Relaxed structures from a DFT study of a recoiling O atom in HfO2; monoclinic baddeleyite structure, axes a < b < c, β = 99°, bonded to 4 Hf, 192-atom cell at 0 K, 30° from pointing at a bonded neighbour, on a line that passes 1.1 Å from the Hf atom 1.9 Å ahead

They can include metastable forms, forms that only their symmetry keeps from distorting, and reference structures, such as a clean host or a free molecule. Many lattices were held, and may come from another functional. Learned potentials proposed many of the starting structures, and made any amorphous part.

A supercell after a recoil (64 Hf and 128 O atoms), relaxed in r2SCAN:
192
Lattice="8.4685 0 10.3744 6.806 -5.1587 -10.4056 10.183 10.3175 -0.0208" pbc="T T T"
Hf 10.625 -0.25 -9.344
Hf 15.544 4.796 -9.165
Hf 12.751 2.298 -8.877
Hf 7.799 -2.77 -8.744
O 9.47 -1.743 -8.57
O 14.38 3.445 -8.412
O 6.195 -3.94 -8.011
O 11.208 1.204 -7.918
O 11.748 -1.265 -7.714
O 16.771 3.826 -7.654
O 13.533 1.616 -7.015
O 8.492 -3.499 -6.935
Hf 10.213 -2.382 -6.688
Hf 15.227 2.712 -6.655
Hf 12.365 0.174 -6.277
Hf 17.478 5.306 -6.282
O 8.998 -0.906 -6.008
O 14.11 -0.868 -6.033
O 19.167 4.211 -6.015
O 14.032 4.17 -5.93
O 15.905 6.413 -5.374
O 10.78 -3.859 -5.325
O 10.78 1.262 -5.303
O 15.906 1.268 -5.306
O 6.201 -1.404 -5.096
O 11.31 -1.37 -5.091
O 11.281 3.756 -5.078
O 16.383 3.772 -5.084
O 13.127 0.864 -4.411
O 18.189 5.93 -4.396
O 13.143 6 -4.408
O 7.977 0.753 -4.348
Hf 14.846 -0.219 -4.166
Hf 4.631 -0.281 -4.119
Hf 9.717 -0.268 -4.106
Hf 9.703 4.898 -4.106
Hf 14.804 4.877 -4.117
Hf 19.929 4.86 -4.14
Hf 6.862 -2.859 -3.694
Hf 11.897 -2.871 -3.728
Hf 6.846 2.311 -3.682
Hf 11.912 2.319 -3.671
Hf 17.033 2.314 -3.693
Hf 11.908 7.461 -3.709
O 13.605 -1.697 -3.459
O 3.468 -1.773 -3.398
O 8.584 -1.813 -3.42
O 8.605 3.304 -3.44
O 13.626 3.399 -3.375
O 18.719 3.387 -3.433
O 10.393 -3.967 -2.74
O 5.292 1.192 -2.715
O 10.346 1.188 -2.696
O 15.449 1.217 -2.727
O 10.357 6.356 -2.7
O 15.481 6.356 -2.749
O 5.798 -1.312 -2.493
O 10.866 -1.311 -2.484
O 15.957 -1.265 -2.539
O 15.944 3.843 -2.493
O 20.988 3.847 -2.527
O 10.86 3.86 -2.477
O 12.725 -3.535 -1.839
O 17.768 1.637 -1.811
O 12.644 1.662 -1.776
O 12.684 6.825 -1.807
O 17.769 6.815 -1.798
Hf 14.311 -2.324 -1.697
O 7.554 1.706 -1.738
Hf 19.514 2.731 -1.571
Hf 14.429 7.849 -1.572
Hf 9.309 -2.439 -1.511
Hf 14.365 2.723 -1.521
Hf 9.292 2.757 -1.507
Hf 1.465 0.093 -1.168
Hf 6.423 0.154 -1.082
Hf 11.453 0.174 -1.07
Hf 16.631 0.17 -1.124
Hf 16.617 5.287 -1.108
Hf 21.768 5.253 -1.145
Hf 11.494 5.35 -1.087
O 8.178 4.325 -0.864
O 18.293 -0.961 -0.819
O 3.085 -0.933 -0.833
O 8.142 -0.904 -0.819
O 13.183 -0.886 -0.835
O 13.198 4.245 -0.818
O 18.308 4.213 -0.837
O 23.242 4.016 -0.476
O 15.041 6.399 -0.156
O 20.173 6.391 -0.161
O 15.032 1.172 -0.142
O 4.828 1.282 -0.126
O 9.916 1.297 -0.084
O 20.119 1.262 -0.148
O 9.977 6.55 -0.081
O 15.402 -1.736 0.053
O 5.318 -1.394 0.105
O 10.415 -1.388 0.121
O 15.5 3.713 0.091
O 5.373 3.805 0.076
O 10.435 3.821 0.123
O 20.603 3.759 0.094
O 10.382 9.166 0.102
O 1.888 0.864 0.692
O 7.191 6.056 0.746
O 22.525 6.074 0.717
O 17.311 0.747 0.796
O 12.232 0.803 0.823
O 17.312 5.903 0.795
O 12.261 6.008 0.802
O 7.101 0.754 0.858
Hf 13.915 -0.3 1.05
Hf 3.798 -0.252 1.068
Hf 8.832 -0.31 1.136
Hf 8.874 4.928 1.071
Hf 13.945 4.874 1.059
Hf 19.047 4.866 1.06
Hf 11.033 -2.859 1.522
Hf 11.05 2.314 1.529
Hf 16.155 2.281 1.504
Hf 6.007 2.354 1.48
Hf 16.165 7.434 1.474
Hf 11.09 7.497 1.532
O 7.708 -1.865 1.749
O 7.735 3.402 1.73
O 12.752 -1.752 1.805
O 17.879 3.341 1.755
O 12.775 3.378 1.768
O 12.754 8.637 1.762
O 14.562 6.361 2.436
O 4.39 1.223 2.453
O 9.475 1.198 2.513
O 14.579 1.18 2.46
O 19.685 6.336 2.463
O 9.508 6.368 2.493
O 15.093 9.036 2.641
O 9.992 -1.326 2.719
O 15.108 -1.29 2.685
O 15.09 3.839 2.68
O 20.164 3.834 2.697
O 10.006 3.861 2.712
O 22.048 6.738 3.336
O 11.785 1.676 3.419
O 16.881 1.67 3.414
O 6.64 1.848 3.391
O 16.835 6.809 3.375
O 11.824 6.852 3.376
Hf 13.509 -2.416 3.652
Hf 8.444 2.748 3.692
Hf 13.51 2.726 3.66
Hf 18.604 2.744 3.673
Hf 13.569 7.907 3.656
Hf 18.494 7.907 3.777
Hf 5.585 0.228 4.029
O 7.423 -0.575 4.056
Hf 10.596 0.14 4.129
Hf 15.728 0.16 4.109
Hf 10.681 5.316 4.104
Hf 15.71 5.288 4.1
Hf 20.82 5.305 4.093
O 12.405 4.295 4.339
O 17.472 4.276 4.337
O 12.347 -0.936 4.376
O 14.194 6.481 5.036
O 14.17 1.257 5.061
O 19.317 6.377 5.06
O 9.074 1.312 5.159
O 14.727 9.015 5.25
O 9.637 -1.355 5.305
O 14.653 3.743 5.275
O 9.599 3.792 5.296
O 17.442 8.033 5.695
O 6.325 0.91 5.886
O 11.398 0.808 6.001
O 11.4 5.972 5.993
O 16.357 5.772 6.051
Hf 7.887 -0.371 6.214
Hf 13.162 4.955 6.26
Hf 15.641 7.633 6.604
Hf 10.244 2.314 6.714
O 11.957 3.42 6.948
O 16.711 9.242 7.562
O 13.77 6.373 7.673
O 8.637 1.208 7.881
O 14.282 3.872 7.868
O 19.325 8.966 7.855
O 11.039 1.642 8.542
O 16.151 6.86 8.485
Hf 12.718 2.764 8.826
Hf 17.763 8.023 8.912
Hf 14.928 5.393 9.218
